Relaxed surfaces of CsSrMnCrN4 (P21/m)

Miller indices refer to the conventional cell with roughly a = 12.1 Å, b = 5.8 Å, c = 7.8 Å, beta = 90.3°. A slab's termination, or an adsorbate's site, needn't be the most stable one. Unless it was free, the lattice is the bulk crystal's, which may come from another functional.

A (100) slab (4 Cr, 4 Cs, 4 Mn, 16 N and 4 Sr atoms), relaxed in r2SCAN:
32
Lattice="5.725 0 0 0 7.7627 0 0 0 26.3969" pbc="T T F"
Cs 4.294 4.326 8.192
Cs 1.431 7.409 8.207
N 4.294 7.154 9.375
N 1.431 4.603 9.457
N 2.869 1.992 9.603
N 5.719 1.992 9.603
Cr 4.294 1.082 10.011
Mn 1.431 2.908 10.02
Mn 4.294 6.692 11.088
Cr 1.431 5.011 11.2
N 4.294 0.645 11.781
N 1.431 3.277 11.827
N 2.865 5.847 11.754
N 5.723 5.847 11.754
Sr 4.294 3.401 12.122
Sr 1.431 0.562 12.213
Sr 4.294 7.121 14.184
Sr 1.431 4.282 14.274
N 0.002 1.836 14.642
N 2.86 1.836 14.642
N 4.294 4.406 14.57
N 1.431 7.038 14.615
Cr 4.294 2.672 15.197
Mn 1.431 0.991 15.309
Mn 4.294 4.775 16.377
Cr 1.431 6.601 16.386
N 0.006 5.691 16.794
N 2.856 5.691 16.794
N 4.294 3.08 16.94
N 1.431 0.529 17.022
Cs 4.294 0.274 18.19
Cs 1.431 3.357 18.205

A (100) slab with Cs2 beyond the crystal's formula (4 Cr, 6 Cs, 4 Mn, 16 N and 4 Sr atoms, net moment 1 μB), relaxed in r2SCAN:
34
Lattice="5.725 0 0 0 7.7627 0 0 0 30.4863" pbc="T T F"
Cs 1.431 2.716 8.596
Cs 1.431 7.17 10.318
Cs 4.294 4.37 10.411
N 4.294 7.075 11.412
N 0.001 1.89 11.544
N 2.862 1.89 11.544
N 1.431 4.463 11.457
Cr 4.294 1.003 11.998
Mn 1.431 2.774 12.059
Mn 4.294 6.632 13.143
Cr 1.431 4.897 13.217
N 4.294 0.604 13.798
N 0.002 5.754 13.75
N 2.861 5.754 13.75
N 1.431 3.167 13.87
Sr 4.294 3.309 14.181
Sr 1.431 0.441 14.253
Sr 4.294 7.083 16.233
Sr 1.431 4.214 16.306
N 4.294 4.356 16.616
N 2.864 1.769 16.736
N 5.723 1.769 16.736
N 1.431 6.92 16.688
Mn 1.431 0.892 17.343
Cr 4.294 2.627 17.27
Mn 4.294 4.749 18.427
Cr 1.431 6.521 18.488
N 2.863 5.634 18.942
N 5.724 5.634 18.942
N 4.294 3.061 19.029
N 1.431 0.449 19.074
Cs 1.431 3.154 20.075
Cs 4.294 0.353 20.168
Cs 4.294 4.808 21.89
